Relaxed structures: R-3 CaPdF6(01-12) on I-42d CuGaS2(101)

2 cells of CaPdF6(01-12) on 2 of CuGaS2(101), with [2-1-10] along [010]; the film is strained by +4.9% and +2.8% in the plane and −0.6% along its normal. The learned potential PET-MAD placed the film on the substrate, for up to three pairs of terminations. DFT then relaxed up to 6 Å on each side of the interface, with the rest of the substrate held and the rest of the film rigid, and the same atoms of each slab alone.

The interface (10 Ca, 20 Cu, 60 F, 20 Ga, 10 Pd and 40 S atoms), relaxed in r2SCAN+rVV10:
160
Lattice="5.3055 0 0 0 11.7306 0 0 0 56" pbc="T T F"
S 3.659 1.563 6.97
S 1.006 7.428 6.97
Cu 5.232 0.267 7.524
Cu 2.58 6.132 7.524
Cu 5.001 2.854 8.177
Cu 2.348 8.719 8.177
S 4.074 4.95 8.476
S 1.421 10.816 8.476
Ga 2.738 0.956 8.927
Ga 0.085 6.821 8.927
S 1.361 2.685 9.633
S 4.013 8.55 9.633
Ga 2.645 4.486 10.222
Ga 5.298 10.351 10.222
S 3.971 0.38 10.807
S 1.318 6.245 10.807
Cu 0.001 2.138 11.384
Cu 2.654 8.004 11.384
S 3.982 3.899 11.983
S 1.329 9.764 11.983
Cu 0 5.665 12.575
Cu 2.653 11.53 12.575
S 1.326 1.565 13.164
S 3.979 7.43 13.164
Ga 2.653 3.332 13.758
Ga 0 9.197 13.758
S 1.324 5.098 14.349
S 3.977 10.964 14.349
Ga 0 0.999 14.941
Ga 2.653 6.865 14.941
S 3.979 2.767 15.535
S 1.326 8.632 15.535
Cu 0 4.532 16.124
Cu 2.653 10.397 16.124
S 1.329 0.433 16.715
S 3.982 6.298 16.715
Cu 2.653 2.199 17.307
Cu 0 8.065 17.307
S 1.326 3.964 17.896
S 3.979 9.83 17.896
Ga 2.653 5.732 18.49
Ga 0 11.597 18.49
S 3.977 1.633 19.081
S 1.324 7.498 19.081
Ga 0 3.399 19.673
Ga 2.653 9.264 19.673
S 3.979 5.166 20.267
S 1.326 11.032 20.267
Cu 2.653 1.066 20.856
Cu 0 6.931 20.856
S 1.329 2.832 21.447
S 3.982 8.698 21.447
Cu 2.653 4.599 22.039
Cu 0 10.464 22.039
S 3.979 0.499 22.628
S 1.326 6.364 22.628
Ga 0 2.266 23.222
Ga 2.653 8.131 23.222
S 3.977 4.032 23.813
S 1.324 9.898 23.813
Ga 0.022 5.789 24.427
Ga 2.661 11.661 24.428
S 1.331 1.712 24.993
S 3.98 7.554 25
Cu 2.683 3.459 25.644
Cu 0.001 9.325 25.595
S 1.334 5.221 26.175
S 3.977 11.074 26.168
Cu 5.292 1.105 26.753
Cu 2.693 6.957 26.834
S 1.381 8.753 27.292
S 3.991 2.855 27.405
Ga 5.303 4.687 28.034
Ga 2.684 10.526 28.054
S 1.241 0.472 28.517
S 3.977 6.419 28.631
Ga 2.367 2.345 29.009
Ga 5.257 8.23 29.028
S 1.406 4.215 29.648
S 4.091 10.006 29.703
F 1.415 7.812 30.162
F 2.92 1.777 30.712
F 0.556 5.867 31.867
F 0.82 11.696 31.925
F 0.15 2.622 31.964
F 3.169 6.373 32.149
Pd 1.57 7.464 32.179
F 5.242 8.469 32.185
Pd 1.716 1.595 32.462
F 2.564 9.095 32.503
Ca 4.375 10.451 32.747
Ca 4.362 4.506 32.762
F 2.601 3.223 32.98
F 3.232 0.587 33.13
F 1.503 7.125 34.102
F 0.968 1.322 34.268
F 0.626 4.251 34.347
F 0.65 10.09 34.355
F 3.643 5.054 35.248
F 3.63 10.837 35.309
F 4.172 2.4 35.44
F 4.257 8.216 35.432
Ca 2.422 1.038 35.984
Pd 5.102 3.978 36.038
Pd 5.119 9.831 36.044
Ca 2.443 6.907 36.069
F 0.617 5.615 36.616
F 0.617 11.48 36.616
F 1.327 2.962 36.66
F 1.327 8.827 36.66
F 4.249 3.684 37.731
F 4.249 9.549 37.731
F 3.321 0.684 38.096
F 3.321 6.55 38.096
F 0.939 1.413 39.166
F 1.651 4.625 39.21
F 0.939 7.278 39.166
F 1.651 10.491 39.21
Pd 2.459 0.408 39.784
Ca 5.114 3.342 39.786
Pd 2.459 6.273 39.784
Ca 5.114 9.208 39.786
F 3.27 2.055 40.356
F 3.98 5.268 40.401
F 3.27 7.921 40.356
F 3.98 11.133 40.401
F 1.597 0.124 41.472
F 1.597 5.989 41.472
F 0.668 2.99 41.837
F 0.668 8.856 41.837
F 3.591 3.719 42.907
F 3.591 9.584 42.907
F 4.304 1.066 42.95
F 4.304 6.931 42.95
Pd 5.111 2.713 43.525
Ca 2.461 5.648 43.527
Pd 5.111 8.579 43.525
Ca 2.461 11.514 43.527
F 0.643 4.346 44.107
F 0.643 10.211 44.107
F 1.3 1.686 44.172
F 1.3 7.551 44.172
F 4.252 2.444 45.214
F 4.252 8.31 45.214
F 3.393 5.337 45.553
F 3.393 11.202 45.553
F 1.143 0.287 46.807
F 1.754 3.467 46.78
F 1.143 6.153 46.807
F 1.754 9.332 46.78
Ca 5.244 2.164 47.162
Ca 5.244 8.029 47.162
Pd 2.646 5.077 47.335
Pd 2.646 10.943 47.335
F 4.162 4.011 47.845
F 4.162 9.877 47.845
F 3.552 0.827 47.877
F 3.552 6.693 47.877
F 1.883 4.841 49.03
F 1.883 10.706 49.03

The strained slab of R-3 CaPdF6(01-12) alone (10 Ca, 60 F and 10 Pd atoms), relaxed in r2SCAN+rVV10:
80
Lattice="5.3055 0 0 0 11.7306 0 0 0 32" pbc="T T F"
F 2.99 1.842 6.766
F 2.987 7.709 6.764
F 1.335 0.018 7.936
F 1.336 5.882 7.936
F 0.749 2.698 7.975
F 0.747 8.562 7.976
Pd 2.256 1.621 8.47
Pd 2.256 7.487 8.469
Ca 4.961 4.539 8.639
Ca 4.961 10.404 8.639
F 3.758 0.537 8.987
F 3.169 3.227 9.01
F 3.76 6.404 8.984
F 3.167 9.093 9.007
F 1.521 1.363 10.259
F 1.523 7.227 10.259
F 0.703 4.246 10.572
F 0.703 10.112 10.572
F 3.669 5.003 11.627
F 3.669 10.868 11.627
F 4.323 2.354 11.689
F 4.323 8.219 11.688
Ca 2.493 1.051 12.236
Ca 2.493 6.916 12.237
Pd 5.165 3.979 12.265
Pd 5.165 9.844 12.265
F 0.669 5.625 12.83
F 0.669 11.49 12.83
F 1.379 2.972 12.874
F 1.379 8.837 12.874
F 4.301 3.693 13.946
F 4.301 9.559 13.946
F 3.373 0.694 14.31
F 3.373 6.56 14.31
F 0.991 1.423 15.38
F 1.703 4.635 15.424
F 0.991 7.288 15.38
F 1.703 10.5 15.424
Pd 2.511 0.417 15.999
Ca 5.166 3.352 16
Pd 2.511 6.283 15.999
Ca 5.166 9.217 16
F 3.322 2.065 16.571
F 4.032 5.278 16.615
F 3.322 7.93 16.571
F 4.032 11.143 16.615
F 1.649 0.134 17.686
F 1.649 5.999 17.686
F 0.72 3 18.051
F 0.72 8.866 18.051
F 3.643 3.729 19.121
F 3.643 9.594 19.121
F 4.356 1.075 19.164
F 4.356 6.941 19.164
Pd 5.163 2.723 19.739
Ca 2.513 5.658 19.741
Pd 5.163 8.589 19.739
Ca 2.513 11.523 19.741
F 0.695 4.355 20.322
F 0.695 10.221 20.322
F 1.352 1.696 20.386
F 1.352 7.561 20.386
F 4.304 2.454 21.429
F 4.304 8.319 21.429
F 3.445 5.347 21.767
F 3.445 11.212 21.767
F 1.195 0.297 23.021
F 1.806 3.476 22.994
F 1.195 6.163 23.021
F 1.806 9.342 22.994
Ca 5.296 2.174 23.377
Ca 5.296 8.039 23.377
Pd 2.698 5.087 23.55
Pd 2.698 10.952 23.55
F 3.604 0.837 24.091
F 4.214 4.021 24.059
F 3.604 6.702 24.091
F 4.214 9.886 24.059
F 1.935 4.851 25.245
F 1.935 10.716 25.245

The interface (10 Ca, 20 Cu, 60 F, 20 Ga, 10 Pd and 40 S atoms), relaxed in r2SCAN+rVV10:
160
Lattice="5.3055 0 0 0 11.7306 0 0 0 56" pbc="T T F"
S 3.98 5.031 6.975
S 1.327 10.896 6.975
S 1.266 2.735 7.963
S 3.919 8.601 7.963
Ga 2.272 0.771 8.101
Ga 4.925 6.636 8.101
Ga 2.645 4.394 8.655
Ga 5.298 10.259 8.655
S 4.054 0.371 9.384
S 1.401 6.236 9.384
Cu 0.099 2.175 9.844
Cu 2.752 8.04 9.844
S 3.967 3.873 10.485
S 1.314 9.738 10.485
Cu 5.272 5.646 11.066
Cu 2.62 11.511 11.066
S 1.327 1.569 11.678
S 3.98 7.435 11.678
Ga 2.653 3.332 12.267
Ga 0 9.197 12.267
S 1.324 5.098 12.859
S 3.977 10.964 12.859
Ga 0 0.999 13.45
Ga 2.653 6.865 13.45
S 3.979 2.767 14.044
S 1.326 8.632 14.044
Cu 0 4.532 14.633
Cu 2.653 10.397 14.633
S 1.329 0.433 15.225
S 3.982 6.298 15.225
Cu 2.653 2.199 15.816
Cu 0 8.065 15.816
S 1.326 3.964 16.406
S 3.979 9.83 16.406
Ga 2.653 5.732 16.999
Ga 0 11.597 16.999
S 3.977 1.633 17.591
S 1.324 7.498 17.591
Ga 0 3.399 18.182
Ga 2.653 9.264 18.182
S 3.979 5.166 18.776
S 1.326 11.032 18.776
Cu 2.653 1.066 19.365
Cu 0 6.931 19.365
S 1.329 2.832 19.957
S 3.982 8.698 19.957
Cu 2.653 4.599 20.548
Cu 0 10.464 20.548
S 3.979 0.499 21.137
S 1.326 6.364 21.137
Ga 0 2.266 21.731
Ga 2.653 8.131 21.731
S 3.977 4.032 22.323
S 1.324 9.898 22.323
Ga 0 5.798 22.914
Ga 2.653 11.664 22.914
S 1.326 1.701 23.508
S 3.979 7.566 23.508
Cu 2.653 3.466 24.097
Cu 0 9.331 24.097
S 1.322 5.227 24.697
S 4 11.108 24.659
Cu 0.009 1.144 25.299
Cu 2.688 6.969 25.29
S 1.336 8.726 25.836
S 3.965 2.905 25.863
Ga 2.657 10.489 26.404
Ga 5.293 4.65 26.48
S 1.385 0.564 27.023
S 3.985 6.424 27.079
Ga 2.736 2.321 27.727
Ga 0.13 8.123 27.712
S 4.077 9.949 28.1
S 1.322 4.104 28.27
Cu 5.015 0.22 28.415
Cu 2.512 6.038 28.753
S 3.864 1.688 29.517
Cu 2.578 9.198 29.537
S 1.155 7.597 29.61
Cu 5.189 3.444 29.777
F 3.667 5.133 30.192
F 2.909 10.759 30.643
F 4.774 3.378 31.765
F 5.118 0.246 32.018
F 4.613 9.279 32.005
F 2.049 3.803 32.084
Pd 3.592 4.98 32.177
F 5.173 6.051 32.227
F 2.527 6.642 32.368
Pd 3.602 10.858 32.465
F 2.591 0.716 32.812
Ca 0.892 2.054 33.032
Ca 0.837 7.917 33.007
F 2.086 9.783 32.969
F 3.581 4.795 34.12
F 4.377 2.041 34.341
F 4.112 10.799 34.343
F 4.325 7.858 34.374
F 1.39 2.894 35.223
F 0.922 0.276 35.333
F 1.372 8.669 35.306
F 0.8 6.061 35.359
Pd 5.202 1.783 36.05
Ca 2.59 10.579 36.039
Ca 2.568 4.709 36.09
Pd 5.176 7.629 36.065
F 4.359 3.406 36.641
F 4.359 9.271 36.641
F 3.65 0.753 36.685
F 3.65 6.619 36.685
F 0.727 1.475 37.757
F 0.727 7.34 37.757
F 1.656 4.341 38.121
F 1.656 10.206 38.121
F 3.326 2.416 39.235
F 4.038 5.07 39.191
F 3.326 8.282 39.235
F 4.038 10.935 39.191
Ca 5.169 1.134 39.811
Pd 2.518 4.064 39.81
Ca 5.169 6.999 39.811
Pd 2.518 9.93 39.81
F 0.997 3.059 40.426
F 1.707 5.712 40.382
F 0.997 8.924 40.426
F 1.707 11.577 40.382
F 3.38 3.781 41.497
F 3.38 9.646 41.497
F 4.309 0.782 41.862
F 4.309 6.647 41.862
F 1.385 1.51 42.932
F 1.385 7.375 42.932
F 0.673 4.722 42.975
F 0.673 10.588 42.975
Pd 5.171 0.505 43.55
Ca 2.516 3.439 43.552
Pd 5.171 6.37 43.55
Ca 2.516 9.305 43.552
F 4.334 2.137 44.133
F 4.334 8.002 44.133
F 3.676 5.343 44.197
F 3.676 11.208 44.197
F 0.725 0.235 45.24
F 0.725 6.101 45.24
F 1.584 3.128 45.578
F 1.584 8.993 45.578
F 3.223 1.258 46.805
F 3.833 3.944 46.832
F 3.223 7.123 46.805
F 3.833 9.809 46.832
Ca 5.038 5.821 47.187
Ca 5.038 11.686 47.187
Pd 2.33 2.868 47.361
Pd 2.33 8.734 47.361
F 0.814 1.803 47.87
F 1.425 4.484 47.902
F 0.814 7.668 47.87
F 1.425 10.349 47.902
F 3.094 2.632 49.056
F 3.094 8.498 49.056
